Relaxed structures from a DFT study of a Ge vacancy near the interface of SiO2 on Si0.75Ge0.25(001) strained to Si

They can include metastable forms and reference structures, such as a clean host or a free molecule. Learned potentials proposed many of the starting structures, and made any amorphous part.

A periodic cell (Ge39H12O138Si226, charge -1, net moment 1 μB), relaxed in HSE06:
415
Lattice="10.8886 10.8886 0 -10.8886 10.8886 0 0.5327 0.1803 30.2467" pbc="T T T"
O -8.061 8.189 0.176
O 2.826 8.191 0.17
O -2.557 2.705 0.276
O -2.55 13.59 0.277
Si 1.67 7.097 0.615
Si 3.95 9.312 0.639
Si -6.465 15.015 0.642
Si 4.415 15.015 0.639
Si 1.672 17.981 0.614
Si -6.944 9.312 0.651
Si -9.599 12.16 0.72
Si 1.29 12.159 0.716
Si -3.421 7.372 0.786
Si -1.726 9.106 0.754
Si -3.629 12.447 0.781
Si 7.253 12.449 0.775
Si -3.42 18.259 0.785
Si -1.731 19.997 0.759
Si -1.443 3.773 0.86
Si -1.435 14.661 0.855
Si 2.832 5.416 1.861
Si 2.833 16.306 1.865
Si -2.565 5.514 1.995
Si -5.296 8.194 1.962
Si 0.102 8.197 1.983
Si 5.592 8.196 1.955
Si -8.068 10.91 1.989
Si 2.827 10.911 1.98
Si -2.559 16.402 1.991
Si 0.102 19.085 1.976
Si -2.583 10.842 2.109
Si 8.297 10.845 2.106
Si -5.203 13.649 2.06
Si 5.678 13.648 2.054
Si 0.059 2.599 2.188
Si 0.068 13.491 2.187
Si 1.517 4.06 3.321
Si -6.676 6.769 3.279
Si 4.214 6.774 3.271
Si -6.675 12.285 3.327
Si 4.215 12.284 3.326
Si 1.522 14.951 3.325
Si -3.894 4.133 3.405
Si -1.182 6.799 3.388
Si -9.415 9.536 3.358
Si -4.021 9.541 3.417
Si 1.48 9.541 3.356
Si 6.863 9.542 3.415
Si -3.886 15.026 3.407
Si -1.18 17.689 3.385
Si -1.261 12.164 3.526
Si 9.618 12.162 3.526
Si -8.016 8.158 4.672
Si -2.585 8.174 4.725
Si 2.877 8.161 4.67
Si -8.01 13.636 4.722
Si 2.885 13.636 4.724
Si -2.585 19.066 4.72
Si -2.581 2.742 4.789
Ge 0.151 5.399 4.762
Ge 0.136 10.813 4.848
Ge -5.375 10.904 4.787
Ge 5.514 10.905 4.789
Si -2.571 13.634 4.788
Ge -5.347 16.329 4.751
Ge 0.155 16.291 4.761
Ge 5.536 16.316 4.758
Ge 0.123 21.697 4.846
Ge 1.542 6.817 6.139
Si -6.728 9.492 6.139
Si 4.166 9.493 6.143
Ge 1.54 17.705 6.147
Si -1.222 4.046 6.175
Ge -3.944 6.818 6.153
Si -1.266 9.466 6.196
Ge -9.371 12.268 6.157
Ge -3.954 12.285 6.18
Ge 1.532 12.272 6.163
Ge 6.932 12.281 6.19
Si -1.214 14.94 6.177
Si 4.199 14.944 6.177
Si -6.691 14.958 6.157
Ge -3.938 17.717 6.154
Si -1.275 20.354 6.201
Si -2.582 5.405 7.525
Si 2.877 5.43 7.549
Si 0.121 8.139 7.54
Si -5.349 8.177 7.527
Si 5.547 8.186 7.536
Si -8.043 10.854 7.533
Si -2.589 10.87 7.548
Si 2.86 10.858 7.544
Si -2.573 16.304 7.523
Si 0.111 19.026 7.545
Si 0.119 2.712 7.56
Si 8.293 10.865 7.563
Si -5.338 13.635 7.55
Si 0.135 13.609 7.56
Si 5.548 13.613 7.579
Si 2.879 16.32 7.557
Si 1.512 4.051 8.888
Si -1.24 6.772 8.877
Si 4.208 6.82 8.91
Si -3.967 9.507 8.881
Si 1.493 9.498 8.888
Si 6.921 9.511 8.913
Si 4.2 12.221 8.915
Si 9.634 12.246 8.924
Si -6.707 12.256 8.86
Si -1.243 12.251 8.907
Si 1.524 14.943 8.903
Si 6.954 14.948 8.907
Si -3.931 14.958 8.891
Si -1.242 17.665 8.897
Si 4.201 17.714 8.924
Si 1.479 20.385 8.891
Si -2.592 8.143 10.218
Ge -5.368 10.879 10.243
Si -2.603 19.025 10.248
Ge 0.112 5.387 10.267
Si 2.856 8.185 10.284
Ge 5.529 10.838 10.341
Ge 0.116 10.851 10.283
Si -8.012 13.607 10.261
Si -2.582 13.621 10.283
Si 2.894 13.61 10.278
Si 8.289 13.606 10.311
Ge -5.306 16.314 10.282
Ge 0.122 16.282 10.283
Ge 5.584 16.32 10.293
Si 2.837 19.078 10.298
Ge 0.106 21.731 10.298
Si -1.284 9.461 11.627
Si -1.238 4.046 11.698
Ge -3.907 6.822 11.707
Ge 1.509 6.783 11.658
Si 9.595 9.458 11.655
Si -6.734 9.57 11.686
Ge -9.356 12.241 11.677
Ge 1.547 12.237 11.673
Ge -3.99 12.266 11.656
Ge 6.898 12.269 11.743
Si -6.681 14.948 11.662
Si -1.234 14.934 11.704
Si 4.23 14.946 11.692
Ge -3.927 17.693 11.725
Ge 1.495 17.677 11.709
Si 4.182 9.454 11.771
Si 0.139 2.695 13.037
Si 2.903 5.429 13.039
Si 0.057 8.108 12.996
Si -5.344 8.234 12.994
Si -2.661 10.803 12.965
Si 8.228 10.773 13.03
Si 0.156 13.587 13.036
Si -2.538 5.422 13.101
Si 2.874 10.886 13.129
Si -5.362 13.62 13.085
Si -2.563 16.297 13.107
Si 2.918 16.304 13.07
Si 0.021 18.992 13.052
Si 5.521 8.063 13.161
Si -8.027 10.913 13.155
Si 5.537 13.664 13.174
Si -1.265 12.145 14.22
Si 1.556 4.052 14.342
Si 1.445 9.426 14.301
Si 9.628 12.155 14.264
Si 1.416 20.335 14.333
Si -4.019 9.533 14.414
Si -3.915 14.905 14.401
Si 1.551 14.931 14.397
Si 4.258 17.773 14.369
Si -1.22 6.802 14.489
Si 6.866 9.463 14.459
Si 6.992 15.011 14.501
Si -1.306 17.692 14.529
Si 4.278 6.601 14.575
Si 4.178 12.298 14.561
Si -6.71 12.364 14.552
Si 0.024 10.74 15.571
Si 10.889 10.74 15.636
Si 2.851 8.163 15.657
Si -2.51 13.505 15.656
Si 8.408 13.536 15.694
Si 2.802 19.046 15.709
Ge 0.269 5.427 15.781
Ge -5.116 5.737 15.829
Si -2.621 8.218 15.776
Ge 0.193 16.3 15.782
Si 3.179 3.222 15.859
Si 8.094 8.072 15.901
Ge -5.312 10.945 15.886
Ge 5.577 10.902 15.897
Si 3.01 13.854 15.943
O 1.046 11.796 16.29
O -9.82 11.702 16.428
Si 4.544 5.141 16.662
Si -0.75 3.632 16.929
Si -0.839 14.518 16.938
Si 1.902 6.607 17.086
Si -6.912 9.617 17.081
Si 3.956 9.613 17.1
Si -1.466 9.747 17.063
Si 9.327 9.681 17.067
Si -3.576 12.052 17.141
Si 7.297 12.051 17.121
Si 4.2 15.492 17.072
Si 1.796 17.455 17.112
O 2.43 2.752 17.295
Si 0.941 2.091 17.411
Si 0.782 12.918 17.428
O 2.292 13.525 17.437
O 3.239 5.755 17.523
Ge 6.598 6.945 17.479
Ge -3.933 7.169 17.479
O -2.503 10.9 17.633
O 8.352 10.895 17.614
O 3.016 16.492 17.633
H 2.984 10.564 17.705
O -5.481 15.028 17.67
H -7.836 10.525 17.81
H -1.195 4.003 18.286
O -0.85 8.927 18.344
H -1.32 14.902 18.276
O 5.024 14.884 18.338
O 1.141 7.144 18.425
O -4.044 12.945 18.428
O 6.8 12.916 18.414
O 1.066 18.081 18.421
O -0.876 19.891 18.39
Si -5.513 8.575 18.585
Si 5.326 8.568 18.643
O 0.497 1.471 18.844
O 0.29 12.147 18.761
Si -4.573 14.425 18.859
O -3.328 4.477 19.134
Si -0.217 7.65 19.124
Si 6.327 14.305 19.085
O -1.369 17.37 19.148
Si -0.29 18.58 19.142
O -1.281 6.417 19.19
O -3.32 15.388 19.239
Si -2.86 6.026 19.363
O -4.887 9.866 19.408
Si -2.96 16.992 19.362
O 5.895 9.883 19.482
O -6.093 7.572 19.758
O 4.679 7.602 19.819
O -5.47 14.254 20.186
Si 0.03 12.176 20.348
Si 0.015 1.327 20.367
O 0.195 8.162 20.602
O 9.295 12.076 20.635
O 5.854 14.009 20.586
O 0.144 19.066 20.625
O -1.552 12.13 20.74
O -6.204 11.782 20.794
O -3.144 6.336 20.947
Si -5.242 10.495 20.86
O -10.221 10.834 20.935
O 0.689 10.816 20.949
O 0.684 13.539 20.883
Si 5.609 10.446 20.968
O 4.615 11.716 21.024
O -3.154 17.326 20.968
O 0.482 2.671 21.105
Si -6.275 13.341 21.232
O 3.266 13.925 21.219
O 3.081 2.904 21.258
Si 4.54 7.731 21.419
Si -6.301 7.766 21.354
Si 4.71 13.272 21.446
Si 0.029 9.459 21.543
O -3.864 10.971 21.538
O 7.01 10.947 21.573
O 1.609 15.912 21.631
Si 0.019 20.375 21.562
O 1.548 5.018 21.683
O -5.999 9.325 21.704
O -1.566 9.707 21.722
O 3.077 18.208 21.711
O 3.022 7.323 21.796
O 4.912 9.259 21.833
O 9.327 9.748 21.817
Si -2.298 11.148 21.799
Si 8.574 11.178 21.789
Si 1.791 14.291 21.774
Si 1.678 3.395 21.887
O 5.517 6.745 22.241
O -5.312 6.837 22.225
Si -3.851 6.178 22.398
Si -3.862 17.084 22.395
Si 2.357 17.023 22.537
Si 2.301 6.122 22.59
O -5.609 13.521 22.699
O -3.872 15.515 22.82
O -3.947 4.627 22.867
O 0.717 9.193 22.968
O 5.2 13.464 22.978
O 0.752 20.105 22.969
O 8.744 11.886 23.23
O -2.108 11.737 23.284
O 1.533 13.76 23.274
O 3.495 16.199 23.344
O 1.48 2.933 23.416
O 3.438 5.274 23.363
O -3.089 6.991 23.576
O 1.369 17.654 23.638
O -3.161 17.9 23.612
O 1.316 6.748 23.702
Si -4.68 14.404 23.677
Si 6.192 14.43 23.814
H 1.966 14.18 24.021
H 1.972 3.356 24.124
Si 0.663 8.142 24.183
Si 0.675 19.017 24.151
O -3.709 13.413 24.5
O -0.84 18.667 24.505
O -0.847 7.839 24.595
O 7.216 13.486 24.63
Si -2.811 12.085 24.683
Si 8.105 12.134 24.682
O -5.574 15.163 24.8
Si 3.945 5.11 24.872
O 5.32 15.252 24.904
Si 3.915 16.032 24.882
Si -2.283 18.152 24.941
Si -2.285 7.257 24.951
O 7.208 10.844 25.137
O -3.725 10.821 25.166
O 1.426 8.762 25.443
O 2.724 15.129 25.527
O 1.393 19.599 25.457
O 2.766 4.244 25.581
O 4.147 6.553 25.551
O 4.051 17.472 25.58
O -1.612 12.388 25.724
O 9.337 12.379 25.7
O -2.141 5.849 25.755
O -2.144 16.754 25.765
O -2.975 8.376 25.904
O 7.983 8.42 25.902
O 5.465 8.849 25.953
O -5.478 8.854 25.978
Si 6.9 9.6 26.14
H -8.029 10.648 26.149
Si -4.03 9.576 26.163
H 2.908 10.667 26.188
O 0.768 2.715 26.414
O 0.754 13.586 26.375
Si 4.577 7.668 26.641
Si -6.363 7.676 26.671
Si -8.744 9.474 26.661
Si 2.186 9.484 26.666
Si -0.744 13.141 26.848
Si 2.023 14.476 26.828
Si -0.734 2.258 26.852
Si 2.043 3.59 26.867
O -1.533 3.631 27.208
Si -1.912 5.211 27.223
O 3.257 8.388 27.245
O -1.515 14.528 27.211
Si -1.906 16.106 27.227
O -7.67 8.407 27.287
O 6.919 10.232 27.639
O -7.761 13.529 27.587
O 3.119 13.546 27.556
O -3.978 10.199 27.664
O -5.585 15.062 27.651
O 5.304 15.06 27.661
O 1.631 4.793 27.849
O -5.505 6.852 27.783
O 5.416 6.857 27.777
O 1.106 9.957 27.781
O 1.606 15.678 27.81
O 1.065 20.855 27.764
O -0.701 6.037 27.941
O -3.285 5.394 28.048
O -5.513 12.357 27.999
O 5.349 12.358 28.003
O -0.704 16.939 27.952
O -0.549 12.064 28.051
O 10.321 12.078 28.067
O -3.277 16.266 28.058
Si -6.309 13.736 28.258
Si 4.56 13.742 28.254
Si -4.856 16.354 28.335
Si 6.025 16.356 28.336
Si -4.735 11.139 28.741
Si 6.15 11.145 28.729
Si 0.579 5.543 28.81
Si 0.136 10.777 28.782
Si 11.009 10.788 28.785
Si 0.581 16.427 28.801
O -0.957 9.756 29.421
O 9.92 9.768 29.43
O 1.384 6.739 29.536
O 5.118 10.203 29.55
O 1.403 17.611 29.528
H -3.168 7.308 29.601
O -5.78 10.216 29.567
H -3.165 18.198 29.599
O -3.661 11.834 29.718
O 7.218 11.844 29.709
O -6.468 14.045 29.838
O 4.391 14.057 29.834
O 0.017 4.477 29.874
O 0.027 15.358 29.867
O -5.107 16.266 29.94
O 5.783 16.264 29.942
H 2.401 2.408 30.024
H 2.388 13.286 30.003
O -9.926 11.277 30.067
O 0.953 11.272 30.079

A periodic cell (Ge39H12O138Si226, charge -2), relaxed in HSE06:
415
Lattice="10.8886 10.8886 0 -10.8886 10.8886 0 0.5327 0.1803 30.2467" pbc="T T T"
O -8.062 8.19 0.174
O 2.825 8.192 0.169
O -2.558 2.705 0.276
O -2.552 13.59 0.276
Si 1.669 7.098 0.618
Si 3.949 9.311 0.64
Si -6.463 15.015 0.644
Si 4.417 15.016 0.641
Si 1.671 17.982 0.616
Si -6.945 9.313 0.652
Si -9.599 12.162 0.722
Si 1.291 12.159 0.719
Si -3.421 7.373 0.79
Si -1.726 9.108 0.757
Si -3.63 12.448 0.784
Si 7.251 12.45 0.778
Si -3.42 18.26 0.788
Si -1.731 19.998 0.761
Si -1.445 3.774 0.864
Si -1.437 14.661 0.857
Si 2.832 5.416 1.862
Si 2.832 16.306 1.866
Si -2.567 5.514 2
Si -5.298 8.195 1.964
Si 0.102 8.197 1.986
Si 5.591 8.196 1.957
Si -8.071 10.91 1.991
Si 2.826 10.91 1.983
Si -2.56 16.402 1.993
Si 0.101 19.085 1.979
Si -2.584 10.843 2.112
Si 8.295 10.845 2.109
Si -5.204 13.649 2.063
Si 5.678 13.648 2.058
Si 0.057 2.599 2.191
Si 0.065 13.49 2.188
Si 1.516 4.06 3.323
Si -6.678 6.77 3.282
Si 4.213 6.773 3.274
Si -6.677 12.285 3.33
Si 4.213 12.284 3.33
Si 1.52 14.95 3.326
Si -3.896 4.133 3.412
Si -1.183 6.799 3.391
Si -9.417 9.537 3.362
Si -4.024 9.542 3.42
Si 1.48 9.541 3.36
Si 6.862 9.542 3.418
Si -3.887 15.026 3.41
Si -1.182 17.689 3.388
Si -1.263 12.165 3.53
Si 9.616 12.162 3.53
Si -8.019 8.158 4.676
Si -2.588 8.174 4.728
Si 2.876 8.16 4.674
Si -8.011 13.636 4.725
Si 2.882 13.636 4.726
Si -2.588 19.065 4.725
Si -2.582 2.74 4.795
Ge 0.15 5.398 4.766
Ge -5.376 10.905 4.792
Ge 5.513 10.905 4.793
Si -2.573 13.634 4.793
Ge -5.349 16.329 4.755
Ge 0.152 16.29 4.765
Ge 5.531 16.316 4.763
Ge 0.134 10.814 4.852
Ge 0.121 21.697 4.851
Ge 1.541 6.815 6.144
Si -6.731 9.493 6.143
Si 4.165 9.492 6.148
Si -1.222 4.045 6.18
Ge -3.947 6.82 6.157
Si -1.27 9.467 6.199
Ge -9.373 12.268 6.162
Ge -3.957 12.287 6.186
Ge 1.529 12.274 6.168
Ge 6.93 12.278 6.197
Si -1.217 14.941 6.182
Si 4.193 14.945 6.183
Si -6.693 14.957 6.162
Ge -3.94 17.716 6.161
Ge 1.536 17.705 6.152
Si -1.278 20.352 6.206
Si -2.584 5.405 7.527
Si 0.119 8.14 7.542
Si -5.353 8.179 7.532
Si 5.544 8.184 7.542
Si -8.044 10.855 7.54
Si 2.858 10.858 7.546
Si -2.578 16.302 7.532
Si 0.12 2.712 7.568
Si 2.876 5.429 7.555
Si -2.592 10.87 7.553
Si 8.289 10.86 7.571
Si -5.34 13.637 7.558
Si 0.131 13.609 7.566
Si 5.544 13.613 7.582
Si 2.869 16.317 7.566
Si 0.105 19.023 7.552
Si 1.516 4.048 8.897
Si -1.242 6.773 8.878
Si 4.21 6.817 8.919
Si -3.975 9.512 8.887
Si 1.49 9.5 8.89
Si 6.919 9.504 8.926
Si 4.196 12.223 8.918
Si 9.633 12.243 8.928
Si -6.708 12.257 8.87
Si -1.249 12.254 8.912
Si 1.508 14.948 8.917
Si 6.952 14.948 8.91
Si -3.934 14.958 8.904
Si -1.248 17.664 8.907
Si 4.197 17.713 8.926
Si 1.475 20.384 8.893
Si -2.596 8.144 10.216
Ge 0.112 5.39 10.268
Si 2.854 8.187 10.284
Ge 5.523 10.839 10.344
Ge -5.364 10.888 10.258
Ge 0.113 10.853 10.284
Si -8.003 13.614 10.277
Si -2.586 13.617 10.295
Si 2.886 13.611 10.28
Si 8.287 13.606 10.313
Ge -5.309 16.315 10.3
Ge 0.094 16.273 10.308
Ge 5.581 16.32 10.295
Si -2.614 19.011 10.267
Si 2.832 19.075 10.3
Ge 0.104 21.728 10.304
Si -1.291 9.462 11.626
Si -1.237 4.045 11.698
Ge -3.909 6.823 11.708
Ge 1.512 6.782 11.66
Si -6.739 9.57 11.684
Ge -9.353 12.238 11.677
Ge 1.537 12.244 11.676
Ge -4.006 12.286 11.679
Ge 6.896 12.268 11.746
Si -6.659 14.934 11.692
Si -1.28 14.946 11.742
Si 4.224 14.946 11.693
Ge 1.486 17.675 11.709
Si -1.296 20.341 11.657
Si 4.178 9.456 11.774
Ge -3.918 17.667 11.761
Si 0.146 2.698 13.035
Si 2.913 5.438 13.039
Si 0.052 8.109 12.989
Si -5.346 8.236 12.993
Si -2.662 10.81 12.959
Si 8.228 10.773 13.033
Si 0.137 13.588 13.033
Si -2.537 5.422 13.1
Si 2.864 10.888 13.126
Si -5.295 13.674 13.143
Si 2.91 16.304 13.07
Si 0.009 18.981 13.059
Si 5.514 8.061 13.159
Si -8.023 10.912 13.158
Si 5.532 13.663 13.176
Si -2.655 16.217 13.198
Si -1.3 12.173 14.232
Si 1.571 4.053 14.335
Si 1.416 9.446 14.296
Si 9.633 12.157 14.26
Si 1.412 20.331 14.328
Si -4.022 9.539 14.408
Si 1.536 14.933 14.391
Si 4.253 17.773 14.365
Si -1.215 6.801 14.487
Si 6.862 9.461 14.455
Si -6.694 12.374 14.529
Si 6.993 15.01 14.499
Si -1.331 17.664 14.512
Si 4.253 6.639 14.59
Si 4.17 12.297 14.562
Si -4.151 15.09 14.664
Si 2.822 8.197 15.647
Si 10.891 10.738 15.633
Si -0.001 10.764 15.552
Si -2.585 13.556 15.598
Si 8.414 13.538 15.691
Si 2.797 19.043 15.708
Si 3.209 3.232 15.844
Ge 0.286 5.431 15.772
Ge -5.119 5.736 15.825
Si -2.623 8.22 15.765
Ge 0.175 16.293 15.784
Si 8.096 8.066 15.891
Ge 5.575 10.902 15.895
Ge -5.31 10.955 15.881
Si 2.995 13.857 15.936
O 1.044 11.789 16.289
O -9.82 11.694 16.433
Si 4.63 5.143 16.586
Si -0.738 3.636 16.918
Si -0.881 14.498 16.906
Si -1.467 9.753 17.05
Si 1.938 6.601 17.071
Si -6.909 9.619 17.07
Si 3.947 9.623 17.1
Si 9.323 9.677 17.058
Si -3.558 12.073 17.119
Si 7.298 12.052 17.114
Si 4.194 15.49 17.064
Si 1.787 17.446 17.103
O 2.445 2.756 17.276
Si 0.958 2.099 17.398
Si 0.76 12.924 17.41
O 2.269 13.538 17.428
O 3.282 5.758 17.463
Ge 6.594 6.935 17.458
Ge -3.933 7.172 17.47
O -2.503 10.903 17.627
O 8.352 10.895 17.609
O 3.015 16.491 17.631
H 3.007 10.592 17.728
O -5.532 15.054 17.742
H -7.834 10.518 17.81
H -1.185 4 18.277
O -0.832 8.922 18.32
H -1.324 14.894 18.255
O 5.021 14.881 18.331
O 1.159 7.12 18.418
O -4.048 12.949 18.415
O 6.803 12.916 18.411
O 1.064 18.079 18.417
O -0.878 19.891 18.386
Si -5.516 8.575 18.576
Si 5.326 8.561 18.627
O 0.514 1.491 18.842
O 0.282 12.158 18.756
Si -4.579 14.424 18.863
O -3.327 4.479 19.126
Si -0.201 7.643 19.099
Si 6.328 14.306 19.075
O -1.373 17.37 19.145
Si -0.293 18.577 19.131
O -1.275 6.417 19.178
O -3.318 15.383 19.241
Si -2.855 6.029 19.349
Si -2.966 16.986 19.349
O -4.892 9.86 19.413
O 5.899 9.877 19.473
O -6.093 7.568 19.752
O 4.675 7.605 19.814
O -5.429 14.225 20.222
Si 0.027 12.176 20.339
Si 0.026 1.329 20.358
O 0.2 8.16 20.582
O 9.305 12.08 20.629
O 5.855 14.015 20.579
O 0.143 19.061 20.619
O -1.553 12.13 20.742
O -6.214 11.765 20.821
O -3.135 6.333 20.939
Si -5.242 10.484 20.865
O -10.217 10.829 20.921
O 0.687 10.814 20.937
O 0.683 13.533 20.89
Si 5.613 10.445 20.954
O 4.62 11.718 21.015
O -3.158 17.325 20.96
O 0.492 2.661 21.118
Si -6.264 13.327 21.248
O 3.268 13.923 21.219
O 3.095 2.906 21.269
Si -6.296 7.755 21.348
Si 4.542 7.735 21.411
Si 4.715 13.272 21.436
Si 0.029 9.454 21.524
O -3.864 10.965 21.541
Si 0.02 20.373 21.548
O 7.014 10.951 21.56
O 1.608 15.907 21.634
O 1.554 5.016 21.682
O -5.988 9.308 21.713
O -1.565 9.702 21.715
O 3.081 18.201 21.71
O 3.025 7.327 21.8
O 4.917 9.262 21.827
O 9.33 9.75 21.809
Si -2.297 11.142 21.795
Si 8.578 11.181 21.776
Si 1.792 14.285 21.774
Si 1.689 3.394 21.89
O 5.516 6.748 22.24
O -5.31 6.819 22.217
Si -3.843 6.173 22.386
Si -3.864 17.082 22.385
Si 2.358 17.019 22.535
Si 2.304 6.123 22.588
O -5.613 13.505 22.725
O -3.878 15.513 22.818
O -3.934 4.623 22.864
O 0.717 9.187 22.953
O 5.206 13.464 22.97
O 0.752 20.104 22.959
O 8.744 11.883 23.222
O -2.108 11.728 23.284
O 1.541 13.757 23.277
O 3.493 16.194 23.344
O 1.486 2.942 23.424
O 3.44 5.274 23.366
O -3.086 6.99 23.568
O 1.371 17.655 23.636
O -3.16 17.894 23.606
O 1.316 6.746 23.7
Si -4.679 14.403 23.682
Si 6.198 14.428 23.806
H 1.979 14.18 24.019
H 1.986 3.364 24.125
Si 0.675 19.018 24.141
Si 0.664 8.143 24.171
O -3.697 13.419 24.504
O -0.84 18.668 24.5
O -0.846 7.842 24.591
O 7.218 13.484 24.627
Si -2.807 12.085 24.681
Si 8.108 12.133 24.674
O -5.569 15.165 24.806
Si 3.95 5.113 24.872
Si -2.284 7.258 24.943
O 5.325 15.25 24.897
Si 3.92 16.03 24.879
Si -2.283 18.15 24.933
O 7.213 10.844 25.138
O -3.724 10.826 25.171
O 1.429 8.769 25.429
O 1.391 19.604 25.449
O 4.152 6.558 25.548
O 2.731 15.131 25.532
O 2.771 4.251 25.588
O 4.059 17.472 25.574
O -1.604 12.386 25.72
O 9.343 12.38 25.691
O -2.139 5.853 25.751
O -2.14 16.754 25.761
O -2.976 8.377 25.897
O 7.981 8.416 25.896
O -5.478 8.857 25.98
O 5.465 8.854 25.958
Si 6.903 9.601 26.14
H -8.029 10.647 26.148
Si -4.029 9.578 26.163
H 2.907 10.668 26.189
O 0.771 2.717 26.414
O 0.757 13.588 26.377
Si 4.577 7.671 26.641
Si -6.362 7.676 26.669
Si -8.746 9.473 26.656
Si 2.182 9.484 26.659
Si -0.732 2.259 26.846
Si -0.742 13.142 26.846
Si 2.026 14.478 26.83
Si 2.046 3.592 26.869
O -1.533 3.631 27.2
Si -1.911 5.212 27.218
O 3.252 8.387 27.24
O -1.515 14.528 27.208
Si -1.905 16.107 27.223
O -7.674 8.403 27.279
O 6.924 10.233 27.639
O -7.758 13.529 27.587
O 3.121 13.545 27.558
O -3.976 10.197 27.666
O -5.582 15.062 27.651
O 5.306 15.059 27.659
O -5.506 6.851 27.782
O 5.414 6.857 27.777
O 1.098 9.954 27.771
O 1.609 15.677 27.814
O 1.063 20.854 27.759
O 1.631 4.791 27.854
O -0.699 6.037 27.937
O -0.702 16.938 27.948
O -3.284 5.396 28.042
O -5.511 12.356 27.998
O 5.351 12.357 28.002
O -0.549 12.064 28.05
O 10.319 12.077 28.06
O -3.277 16.268 28.053
Si -6.307 13.735 28.258
Si 4.563 13.741 28.255
Si -4.855 16.355 28.335
Si 6.026 16.356 28.335
Si -4.734 11.137 28.743
Si 6.152 11.144 28.73
Si 0.577 5.543 28.813
Si 0.137 10.777 28.78
Si 11.009 10.789 28.782
Si 0.58 16.427 28.803
O -0.955 9.759 29.423
O 9.923 9.771 29.431
O 1.382 6.74 29.536
O 5.119 10.2 29.548
O 1.4 17.612 29.529
H -3.165 7.307 29.604
O -5.781 10.215 29.566
H -3.167 18.201 29.601
O -3.662 11.834 29.719
O 7.217 11.845 29.71
O -6.464 14.045 29.838
O 4.396 14.056 29.833
O 0.011 4.479 29.874
O 0.023 15.357 29.865
O -5.105 16.265 29.939
O 5.785 16.263 29.94
H 2.403 2.415 30.031
H 2.392 13.29 30.011
O -9.92 11.283 30.057
O 0.964 11.272 30.069
